Relaxed structures: Fm-3m Ag(111) on P63/mmc K3As(0001)

4 cells of Ag(111) on 1 of K3As(0001), with [1-10] along [11-20]; the film is strained by −0.3% and −0.3% in the plane and +0.4% along its normal. The learned potential PET-MAD placed the film on the substrate, for up to three pairs of terminations. DFT then relaxed up to 6 Å on each side of the interface, with the rest of the substrate held and the rest of the film rigid, and the same atoms of each slab alone.

The interface (Ag20As5K15), relaxed in r2SCAN+rVV10:
40
Lattice="5.7547 0 0 -2.8774 4.9838 0 0 0 50.4" pbc="T T F"
K 0.006 3.327 7.481
K 0.006 0.001 9.239
As 2.871 1.655 9.234
K -0.001 3.322 10.979
K 2.877 1.661 12.663
K 0 0 14.373
As 0 3.322 14.373
K 2.877 1.661 16.082
K 0 3.322 17.748
K 0 0 19.458
As 2.877 1.661 19.458
K 0 3.322 21.167
K 2.877 1.661 22.834
K 0 0 24.543
As 0 3.322 24.543
K 2.877 1.661 26.252
K 0.002 3.322 27.791
As 2.856 1.658 29.637
K 2.858 4.98 30.327
K -0.024 3.315 30.834
Ag 2.859 1.655 32.414
Ag -0.014 1.629 33.535
Ag -1.469 4.148 33.537
Ag 1.439 4.147 33.534
Ag 1.444 0.826 35.825
Ag 4.28 0.825 35.823
Ag -0.017 3.306 35.845
Ag 2.862 3.28 35.824
Ag 1.404 2.485 38.173
Ag 4.282 2.485 38.173
Ag -0.034 4.977 38.173
Ag 2.843 4.977 38.173
Ag -0.033 1.65 40.531
Ag 2.844 1.65 40.531
Ag -1.472 4.142 40.531
Ag 1.405 4.142 40.531
Ag 1.406 0.823 42.899
Ag 4.283 0.823 42.899
Ag -0.033 3.314 42.899
Ag 2.844 3.314 42.899

The strained slab of Fm-3m Ag(111) alone (Ag20), relaxed in r2SCAN+rVV10:
20
Lattice="5.7547 0 0 -2.8774 4.9838 0 0 0 23.04" pbc="T T F"
Ag -0.012 1.639 6.793
Ag 2.866 1.639 6.795
Ag -1.448 4.13 6.794
Ag 1.43 4.13 6.798
Ag 1.426 0.809 9.167
Ag 4.304 0.807 9.166
Ag -0.011 3.3 9.167
Ag 2.867 3.302 9.168
Ag 1.425 2.469 11.522
Ag 4.302 2.469 11.522
Ag -0.014 4.961 11.522
Ag 2.863 4.961 11.522
Ag -0.013 1.635 13.88
Ag 2.865 1.635 13.88
Ag -1.451 4.127 13.88
Ag 1.426 4.127 13.88
Ag 1.426 0.807 16.247
Ag 4.303 0.807 16.247
Ag -0.012 3.299 16.247
Ag 2.865 3.299 16.247
